Relaxed structures: R-3m Cs2O(0001) on F-43m InP(110)

10 cells of Cs2O(0001) on 6 of InP(110), with [10-10] along [1-1-2]; the film is strained by +0.2% and −1.8% in the plane and +1.3% along its normal. The learned potential PET-MAD placed the film on the substrate, for up to three pairs of terminations. DFT then relaxed up to 6 Å on each side of the interface, with the rest of the substrate held and the rest of the film rigid, and the same atoms of each slab alone.

The interface (60 Cs, 66 In, 30 O and 66 P atoms), relaxed in r2SCAN+rVV10:
222
Lattice="4.162 5.886 0 -16.6482 11.772 0 0 0 53.76" pbc="T T F"
P -2.083 4.235 6.719
P 2.079 4.235 6.719
P -10.407 10.121 6.719
P -6.245 10.121 6.719
P -2.083 10.121 6.719
P -10.407 16.007 6.719
In -4.165 5.468 7.38
In -0.003 5.468 7.38
In -12.489 11.354 7.38
In -8.327 11.354 7.38
In -4.165 11.354 7.38
In -12.489 17.24 7.38
In -2.079 2.93 8.939
In -10.403 8.816 8.939
In -6.241 8.816 8.939
In -2.079 8.816 8.939
In -14.565 14.702 8.939
In -10.403 14.702 8.939
P 0.002 1.466 9.039
P -8.322 7.352 9.039
P -4.16 7.352 9.039
P 0.002 7.352 9.039
P -12.484 13.238 9.039
P -8.322 13.238 9.039
P -2.08 4.383 11.073
P 2.082 4.383 11.073
In -4.16 5.865 11.133
In 0.002 5.865 11.133
P -10.404 10.269 11.073
P -6.242 10.269 11.073
P -2.08 10.269 11.073
In -12.484 11.752 11.133
In -8.322 11.752 11.133
In -4.16 11.752 11.133
P -10.404 16.155 11.073
In -12.484 17.637 11.133
P 0 1.472 13.179
In -2.081 2.943 13.179
In 2.081 2.943 13.179
P -8.324 7.357 13.179
P -4.162 7.357 13.179
P 0 7.357 13.179
In -10.405 8.829 13.179
In -6.243 8.829 13.179
In -2.081 8.829 13.179
P -12.486 13.243 13.179
P -8.324 13.243 13.179
In -10.405 14.715 13.179
In 0 0 15.26
P -6.243 4.414 15.26
P -2.081 4.415 15.26
P 2.081 4.415 15.26
In -8.324 5.886 15.26
In -4.162 5.886 15.26
In 0 5.886 15.26
P -14.567 10.3 15.26
P -10.405 10.3 15.26
P -6.243 10.3 15.26
In -12.486 11.772 15.26
In -8.324 11.772 15.26
P 0 1.472 17.341
In -2.081 2.943 17.341
In 2.081 2.943 17.341
P -8.324 7.357 17.341
P -4.162 7.357 17.341
P 0 7.357 17.341
In -10.405 8.829 17.341
In -6.243 8.829 17.341
In -2.081 8.829 17.341
P -12.486 13.243 17.341
P -8.324 13.243 17.341
In -10.405 14.715 17.341
In 0 0 19.422
P -6.243 4.414 19.422
P -2.081 4.415 19.422
P 2.081 4.415 19.422
In -8.324 5.886 19.422
In -4.162 5.886 19.422
In 0 5.886 19.422
P -14.567 10.3 19.422
P -10.405 10.3 19.422
P -6.243 10.3 19.422
In -12.486 11.772 19.422
In -8.324 11.772 19.422
P 0 1.472 21.503
In -2.081 2.943 21.503
In 2.081 2.943 21.503
P -8.324 7.357 21.503
P -4.162 7.357 21.503
P 0 7.357 21.503
In -10.405 8.829 21.503
In -6.243 8.829 21.503
In -2.081 8.829 21.503
P -12.486 13.243 21.503
P -8.324 13.243 21.503
In -10.405 14.715 21.503
P -2.085 4.388 23.619
P 2.082 4.388 23.607
In -4.168 5.867 23.564
In 0.001 5.868 23.564
P -10.407 10.265 23.617
P -6.245 10.265 23.62
P -2.087 10.269 23.609
In -12.485 11.749 23.56
In -8.325 11.746 23.555
In -4.166 11.754 23.565
P -10.41 16.158 23.614
In -12.487 17.643 23.56
P 0.002 1.489 25.638
P -8.332 13.242 25.638
P -8.323 7.348 25.66
P -4.168 7.339 25.662
P 0.011 7.353 25.652
In -2.081 8.818 25.732
P -12.484 13.228 25.652
In -14.552 14.725 25.741
In -2.08 2.968 25.77
In -10.406 8.826 25.756
In -6.241 8.834 25.766
In -10.409 14.72 25.75
In -4.162 5.471 27.348
In 0.019 5.485 27.331
In -12.486 11.367 27.339
In -8.34 11.371 27.304
In -4.16 11.36 27.338
In -12.473 17.265 27.288
P -2.064 4.246 28.002
P 2.111 4.239 27.957
P -10.409 10.106 27.982
P -6.263 10.139 27.981
P -2.087 10.082 27.953
P -10.414 16.003 27.974
Cs -12.268 13.567 31.11
Cs -9.292 7.081 31.226
Cs -12.671 9.38 31.181
Cs -16.022 11.748 31.231
Cs -2.699 2.318 31.301
Cs -2.239 6.474 31.313
Cs -8.903 11.145 31.252
Cs 0.955 4.061 31.353
Cs -5.546 8.795 31.358
Cs -6.009 4.71 31.461
O -13.684 11.555 32.749
O -10.279 9.2 32.822
O -6.537 11.021 32.837
O -9.935 13.32 32.78
O -13.218 15.631 32.788
O -0.356 2.082 32.948
O -3.606 4.504 32.915
O 0.047 6.263 32.932
O -7.008 6.896 32.991
O -3.208 8.612 33.013
Cs -11.328 11.38 34.239
Cs 2.446 6.002 34.344
Cs -7.55 13.156 34.282
Cs -14.584 13.67 34.31
Cs -10.872 15.464 34.27
Cs -1.314 4.28 34.41
Cs -4.599 6.661 34.424
Cs -0.844 8.414 34.425
Cs -7.958 9.063 34.365
Cs -4.25 10.819 34.407
Cs -0.344 2.118 37.777
Cs -3.674 4.473 37.777
Cs 0.072 6.238 37.777
Cs -7.004 6.827 37.777
Cs -3.258 8.593 37.777
Cs -10.333 9.181 37.777
Cs -6.587 10.947 37.777
Cs -13.663 11.536 37.777
Cs -9.917 13.302 37.777
Cs -13.247 15.656 37.777
O -1.308 4.285 39.307
O 2.438 6.051 39.307
O -4.637 6.639 39.307
O -0.891 8.405 39.307
O -7.967 8.993 39.307
O -4.221 10.759 39.307
O -11.297 11.348 39.307
O -7.551 13.114 39.307
O -14.626 13.702 39.307
O -10.88 15.468 39.307
Cs -2.699 2.322 40.841
Cs 1.047 4.088 40.841
Cs -6.029 4.676 40.841
Cs -2.283 6.442 40.841
Cs -9.358 7.031 40.841
Cs -5.612 8.796 40.841
Cs -12.688 9.385 40.841
Cs -8.942 11.151 40.841
Cs -16.017 11.739 40.841
Cs -12.272 13.505 40.841
Cs -1.317 4.264 44.213
Cs 2.429 6.03 44.213
Cs -4.647 6.618 44.213
Cs -0.901 8.384 44.213
Cs -7.976 8.973 44.213
Cs -4.23 10.739 44.213
Cs -11.306 11.327 44.213
Cs -7.56 13.093 44.213
Cs -14.636 13.681 44.213
Cs -10.89 15.447 44.213
O -2.7 2.329 45.696
O 1.046 4.095 45.696
O -6.029 4.684 45.696
O -2.284 6.45 45.696
O -9.359 7.038 45.696
O -5.613 8.804 45.696
O -12.689 9.393 45.696
O -8.943 11.159 45.696
O -16.018 11.747 45.696
O -12.272 13.513 45.696
Cs -0.34 2.117 47.257
Cs -3.67 4.471 47.257
Cs 0.076 6.237 47.257
Cs -6.999 6.825 47.257
Cs -3.253 8.591 47.257
Cs -10.329 9.18 47.257
Cs -6.583 10.946 47.257
Cs -13.659 11.534 47.257
Cs -9.913 13.3 47.257
Cs -13.242 15.655 47.257

The strained slab of R-3m Cs2O(0001) alone (60 Cs and 30 O atoms), relaxed in r2SCAN+rVV10:
90
Lattice="4.162 5.886 0 -16.6482 11.772 0 0 0 30.24" pbc="T T F"
Cs -2.682 2.331 7.151
Cs 1.065 4.096 7.161
Cs -6.019 4.686 7.157
Cs -2.27 6.457 7.153
Cs -9.342 7.041 7.154
Cs -5.595 8.805 7.16
Cs -12.676 9.398 7.156
Cs -8.928 11.165 7.152
Cs -16.003 11.747 7.165
Cs -12.261 13.517 7.164
O -0.326 2.138 8.685
O -3.655 4.493 8.671
O 0.09 6.258 8.677
O -6.985 6.847 8.687
O -3.239 8.613 8.691
O -10.315 9.202 8.676
O -6.569 10.969 8.678
O -13.643 11.557 8.691
O -9.898 13.322 8.681
O -13.228 15.677 8.696
Cs -1.297 4.303 10.199
Cs 2.447 6.07 10.207
Cs -4.622 6.65 10.205
Cs -0.874 8.421 10.2
Cs -7.955 9.011 10.201
Cs -4.21 10.776 10.207
Cs -11.279 11.361 10.204
Cs -7.535 13.129 10.2
Cs -14.616 13.716 10.212
Cs -10.865 15.481 10.21
Cs -0.349 2.12 13.589
Cs -3.679 4.474 13.589
Cs 0.067 6.24 13.589
Cs -7.008 6.829 13.589
Cs -3.262 8.595 13.589
Cs -10.338 9.183 13.589
Cs -6.592 10.949 13.589
Cs -13.667 11.537 13.589
Cs -9.922 13.303 13.589
Cs -13.251 15.658 13.589
O -1.312 4.286 15.119
O 2.433 6.052 15.119
O -4.642 6.641 15.119
O -0.896 8.407 15.119
O -7.972 8.995 15.119
O -4.226 10.761 15.119
O -11.301 11.35 15.119
O -7.555 13.115 15.119
O -14.631 13.704 15.119
O -10.885 15.47 15.119
Cs -2.704 2.324 16.653
Cs 1.042 4.089 16.653
Cs -6.033 4.678 16.653
Cs -2.287 6.444 16.653
Cs -9.363 7.032 16.653
Cs -5.617 8.798 16.653
Cs -12.693 9.387 16.653
Cs -8.947 11.152 16.653
Cs -16.022 11.741 16.653
Cs -12.276 13.507 16.653
Cs -1.322 4.266 20.025
Cs 2.424 6.031 20.025
Cs -4.651 6.62 20.025
Cs -0.905 8.386 20.025
Cs -7.981 8.974 20.025
Cs -4.235 10.74 20.025
Cs -11.311 11.329 20.025
Cs -7.565 13.095 20.025
Cs -14.64 13.683 20.025
Cs -10.894 15.449 20.025
O -2.704 2.331 21.508
O 1.042 4.097 21.508
O -6.034 4.686 21.508
O -2.288 6.452 21.508
O -9.364 7.04 21.508
O -5.618 8.806 21.508
O -12.693 9.395 21.508
O -8.947 11.16 21.508
O -16.023 11.749 21.508
O -12.277 13.515 21.508
Cs -0.345 2.118 23.068
Cs -3.674 4.473 23.068
Cs 0.071 6.239 23.068
Cs -7.004 6.827 23.068
Cs -3.258 8.593 23.068
Cs -10.334 9.182 23.068
Cs -6.588 10.947 23.068
Cs -13.663 11.536 23.068
Cs -9.918 13.302 23.068
Cs -13.247 15.656 23.068
